Relaxed structures from a DFT study of the aqueous cleavage of the Si-N bond of Si(NH2)2F-NHSiH3 (a cluster model of silicon nitride) by water (helped by H2SO4); 3 further explicit waters, its parts already together

They can include metastable forms and fragments. Learned potentials proposed many of the starting structures.

The reactants' complex (1 F, 18 H, 3 N, 8 O, 1 S and 2 Si atoms, singlet), relaxed in B3LYP-D4 in a continuum of water:
33
pbc="F F F"
N -0.832 -1.907 1.09
Si -2.094 -0.901 0.271
N -2.484 0.309 1.387
F -3.26 -1.98 0.012
N -1.521 -0.358 -1.205
Si -1.833 -0.854 -2.846
O -0.02 1.662 2.217
O 1.089 0.908 -1.059
S 2.029 -0.046 -0.363
O 2.12 -1.288 -1.152
O 1.472 -0.338 0.994
O 3.353 0.6 -0.226
O 0.34 -3.395 -0.967
O 3.295 3.248 0.573
O 0.741 3.077 0.233
H -1.107 -2.304 1.998
H -0.52 -2.687 0.46
H -2.78 0.036 2.327
H -3.053 1.092 1.06
H -0.693 0.26 -1.132
H -2.446 0.25 -3.626
H -2.761 -2.007 -2.825
H -0.56 -1.234 -3.504
H 0.596 0.94 1.947
H -0.903 1.293 1.978
H 0.832 2.25 -0.383
H 0.04 -1.337 1.227
H 1.012 -2.68 -1.073
H 0.85 -4.196 -0.777
H 3.435 2.297 0.334
H 3.588 3.33 1.494
H 1.716 3.308 0.438
H 0.363 2.652 1.096

The products' complex (1 F, 18 H, 3 N, 8 O, 1 S and 2 Si atoms, singlet), relaxed in B3LYP-D4 in a continuum of water:
33
pbc="F F F"
N -0.578 -2.382 -0.324
Si 0.986 -2.859 -1.303
N 2.574 -3.49 -2.248
F 1.158 -4.168 -0.33
N -0.365 3.635 1.925
Si -2.194 3.6 1.828
O 0.034 -3.027 -2.646
O 0.58 1.185 2.942
S 0.105 0.315 1.837
O 0.058 -1.102 2.249
O -1.24 0.787 1.404
O 1.043 0.451 0.668
O 0.816 2.897 -0.528
O 1.815 -1.501 -0.932
O -1.717 0.191 -1.213
H -1.054 -1.559 -0.739
H -0.381 -2.136 0.662
H 2.468 -4.431 -2.643
H 3.382 -3.53 -1.617
H 0.017 2.819 2.466
H -2.688 2.807 2.965
H -2.588 5.018 1.962
H -2.565 3.076 0.506
H 0.073 3.546 0.973
H 0.426 -3.29 -3.491
H -2.673 0.182 -1.365
H 2.846 -2.872 -3.021
H 0.925 1.972 -0.191
H 1.454 -0.8 -0.322
H -1.263 -3.143 -0.314
H -0.002 4.494 2.357
H 0.158 2.827 -1.237
H -1.609 0.49 -0.276

An intermediate (1 F, 18 H, 3 N, 8 O, 1 S and 2 Si atoms, singlet), relaxed in B3LYP-D4 in a continuum of water:
33
pbc="F F F"
N 1.502 -0.503 2.616
Si 0.806 0.406 1.044
N -0.93 0.512 1.933
F 1.193 1.875 1.78
N 0.012 1.332 -0.459
Si 0.315 3.097 -0.631
O 2.321 0.306 0.286
O 1.793 -2.11 -1.089
S 0.793 -2.464 -0.065
O 1.401 -3.087 1.108
O 0.14 -1.131 0.404
O -0.317 -3.239 -0.623
O -1.866 -1.545 -2.213
O -2.731 0.32 -0.386
O 0.584 -0.239 -2.89
H 1.561 -1.519 2.458
H 2.457 -0.178 2.788
H -1.079 -0.232 2.622
H -1.053 1.4 2.43
H -1.01 1.156 -0.497
H -0.244 3.491 -1.945
H 1.768 3.346 -0.605
H -0.401 3.799 0.451
H 0.348 0.85 -1.319
H 2.414 -0.424 -0.351
H -3.454 0.856 -0.742
H -1.711 0.425 1.264
H -2.468 -2.007 -2.816
H -1.409 -2.248 -1.698
H 0.988 -0.361 3.492
H -2.53 -0.36 -1.075
H 1.124 -0.906 -2.418
H -0.319 -0.618 -2.854

An intermediate (1 F, 18 H, 3 N, 8 O, 1 S and 2 Si atoms, singlet), relaxed in B3LYP-D4 in a continuum of water:
33
pbc="F F F"
N 0.152 0.034 -2.371
Si -0.327 -0.85 -0.669
N 1.267 -1.573 -0.625
F -0.714 -1.582 0.841
N -1.79 -1.424 -1.351
Si -3.052 -2.282 -0.523
O 2.794 0.187 0.649
O -0.073 3.07 0.12
S -1.084 2.015 0.019
O -1.799 2.02 -1.251
O -0.247 0.685 0.077
O -1.969 1.977 1.183
O 2.488 2.41 -0.613
O -0.908 0.1 3.031
O 1.743 0.702 2.929
H 0.214 -0.608 -3.168
H -0.547 0.748 -2.607
H 1.339 -2.418 -0.056
H 1.749 -1.739 -1.509
H -1.999 -1.201 -2.323
H -3.612 -1.52 0.62
H -2.616 -3.609 -0.02
H -4.136 -2.496 -1.516
H 2.701 1.063 0.122
H 2.208 -0.524 0.154
H 0.774 0.483 3
H 1.052 0.522 -2.314
H 1.563 2.69 -0.406
H 2.516 2.303 -1.577
H -0.894 -0.622 2.372
H -1.334 0.833 2.537
H 2.169 0.251 3.674
H 2.37 0.355 1.572

An intermediate (1 F, 18 H, 3 N, 8 O, 1 S and 2 Si atoms, singlet), relaxed in B3LYP-D4 in a continuum of water:
33
pbc="F F F"
N 0.121 -1.019 -1.539
Si -1.106 -0.812 -0.184
N -0.625 -1.799 1.308
F -1.94 -2.17 -0.761
N -2.484 0.176 -0.253
Si -4.093 -0.265 -0.743
O 0.874 1.446 -2.684
O -0.003 0.47 0.384
S -0.062 1.459 1.592
O -0.403 0.666 2.774
O 1.304 2.006 1.661
O -1.054 2.479 1.275
O 2.04 -2.066 0.336
O 3.309 0.071 1.464
O 2.322 2.838 -0.807
H 0.397 -0.103 -1.973
H 0.988 -1.428 -1.134
H -0.608 -1.201 2.152
H 0.353 -2.134 1.172
H -2.361 1.148 0.032
H -4.669 -1.335 0.109
H -4.926 0.955 -0.603
H -4.15 -0.72 -2.155
H 0.089 1.986 -2.864
H 2.548 -1.326 0.76
H 1.386 1.959 -2.011
H -0.199 -1.647 -2.283
H -1.222 -2.613 1.485
H 2.649 -2.817 0.287
H 3.65 -0.11 2.353
H 2.628 0.769 1.591
H 3.251 2.562 -0.824
H 1.997 2.575 0.083

An intermediate (1 F, 18 H, 3 N, 8 O, 1 S and 2 Si atoms, singlet), relaxed in B3LYP-D4 in a continuum of water:
33
pbc="F F F"
N 2.483 0.687 -0.809
Si 0.858 -0.153 -1.516
N 1.843 -1.816 -1.614
F 1.426 0.27 -3.043
N -0.666 -0.791 -2.121
Si -1.946 -1.516 -1.234
O 0.071 2.558 1.02
O 1.504 0.4 2.028
S 0.989 -0.881 1.515
O 2.066 -1.839 1.266
O -0.08 -1.428 2.346
O 0.322 -0.564 0.146
O 0.17 1.591 -1.3
O -2.515 2.239 1.713
O -2.527 -0.249 2.828
H 2.683 1.539 -1.342
H 3.325 0.108 -0.881
H 2.668 -1.769 -2.22
H 2.15 -2.14 -0.685
H -2.614 -0.219 3.792
H -2.989 -1.917 -2.218
H -2.591 -0.604 -0.252
H -1.548 -2.742 -0.491
H -0.875 2.479 1.318
H 0.565 1.882 1.536
H 2.413 0.965 0.179
H -0.784 -0.762 -3.131
H -0.72 1.646 -1.688
H 0.111 2.012 -0.338
H -2.55 1.35 2.15
H -2.832 2.864 2.382
H -1.644 -0.654 2.664
H 1.236 -2.545 -2.001

An intermediate (1 F, 18 H, 3 N, 8 O, 1 S and 2 Si atoms, singlet), relaxed in B3LYP-D4 in a continuum of water:
33
pbc="F F F"
N 2.495 0.693 -0.819
Si 0.835 -0.097 -1.543
N 1.829 -1.794 -1.595
F 1.458 0.23 -3.085
N -0.666 -0.817 -2.151
Si -1.95 -1.522 -1.264
O 0.023 2.466 0.981
O 1.38 0.474 2.037
S 0.948 -0.845 1.516
O 2.092 -1.733 1.314
O -0.098 -1.443 2.344
O 0.299 -0.574 0.145
O 0.202 1.55 -1.324
O -2.411 2.217 1.702
O -2.516 -0.226 2.831
H 2.711 1.532 -1.365
H 3.326 0.098 -0.87
H 2.638 -1.768 -2.221
H 2.157 -2.093 -0.666
H -2.607 -0.19 3.795
H -2.996 -1.931 -2.244
H -2.6 -0.602 -0.292
H -1.571 -2.745 -0.503
H -0.962 2.396 1.286
H 0.535 1.779 1.505
H 2.417 0.996 0.159
H -0.779 -0.8 -3.162
H -0.672 1.619 -1.735
H 0.073 2.114 -0.025
H -2.481 1.331 2.154
H -2.674 2.872 2.368
H -1.644 -0.658 2.672
H 1.208 -2.527 -1.946

An intermediate (1 F, 18 H, 3 N, 8 O, 1 S and 2 Si atoms, singlet), relaxed in B3LYP-D4 in a continuum of water:
33
pbc="F F F"
N 1.221 1.083 -0.716
Si -0.586 1.314 -0.665
N -0.448 2.877 -1.794
F -1.137 2.338 0.485
N -0.748 -0.084 0.633
Si -2.313 -0.191 1.546
O -1.485 0.601 -1.806
O 1.732 -3.97 -1.211
S 1.389 -2.74 -0.481
O -0.091 -2.692 -0.218
O 1.755 -1.537 -1.288
O 2.097 -2.691 0.828
O 2.396 1.709 1.738
O -2.05 -1.972 -1.898
O 1.4 -0.692 2.5
H 1.704 1.602 -1.459
H 1.464 0.063 -0.869
H 0.128 3.628 -1.394
H -0.069 2.67 -2.725
H -0.001 -0.024 1.355
H -2.191 0.689 2.723
H -2.479 -1.604 1.943
H -3.393 0.244 0.64
H -0.559 -1.025 0.212
H 1.233 -1.045 3.386
H -1.945 -2.291 -2.807
H -1.378 3.284 -1.952
H 1.924 2.417 2.204
H 2.089 0.87 2.161
H 1.682 1.371 0.191
H -1.297 -2.367 -1.387
H -1.724 -0.375 -1.812
H 1.681 -1.462 1.937

An intermediate (1 F, 18 H, 3 N, 8 O, 1 S and 2 Si atoms, singlet), relaxed in B3LYP-D4 in a continuum of water:
33
pbc="F F F"
N -0.05 -0.199 2.857
Si -1.027 -0.139 1.183
N -1.879 0.056 -0.536
F -2.138 0.932 1.849
N 0.303 -1.29 0.37
Si -0.058 -3.059 0.197
O 0.025 1.289 0.766
O 1.501 -0.083 -4.359
S 1.255 0.429 -3
O 0.28 -0.459 -2.288
O 0.691 1.809 -3.066
O 2.532 0.45 -2.224
O -1.912 -1.536 1.591
O 2.522 1.032 0.357
O -0.674 2.905 -1.071
H -0.572 0.314 3.576
H 0.057 -1.155 3.211
H -2.368 0.952 -0.616
H -2.585 -0.672 -0.675
H 0.487 -0.937 -0.6
H 1.096 -3.601 -0.557
H -1.288 -3.209 -0.599
H -0.119 -3.686 1.528
H 2.56 0.843 -0.627
H -0.292 1.984 0.078
H 1.213 -1.189 0.839
H -1.22 0 -1.336
H -0.155 2.52 -1.836
H 2.997 1.867 0.485
H 0.887 0.219 2.835
H 1.043 1.196 0.635
H -2.787 -1.383 1.971
H -0.324 3.799 -0.939

An intermediate (1 F, 18 H, 3 N, 8 O, 1 S and 2 Si atoms, singlet), relaxed in B3LYP-D4 in a continuum of water:
33
pbc="F F F"
N 1.345 -0.342 2.22
Si 1.148 -0.615 0.296
N 0.779 1.285 0.12
F 2.8 -0.235 0.122
N 1.025 -0.72 -1.652
Si 1.282 -2.344 -2.392
O 1.452 -2.3 0.443
O -2.146 -0.048 2.334
S -2.071 1.516 2.587
O -0.64 1.848 2.649
O -2.774 1.712 3.842
O -2.731 2.162 1.446
O -0.567 -0.85 0.471
O -1.774 2.177 -1.127
O -1.639 -0.113 -2.608
H 1.129 -1.215 2.712
H 0.728 0.38 2.62
H 0.464 1.715 1.001
H 1.609 1.801 -0.182
H 0.084 -0.404 -1.972
H 0.201 -3.241 -1.948
H 2.632 -2.835 -2.065
H 1.179 -2.135 -3.857
H 1.688 -0.056 -2.07
H 2.387 -2.534 0.514
H -1.667 0.123 -3.547
H 0.023 1.505 -0.546
H -1.521 -0.338 1.574
H -1.965 3.043 -1.515
H 2.305 -0.091 2.476
H -2.156 2.196 -0.219
H -0.822 -1.781 0.397
H -1.785 0.735 -2.125
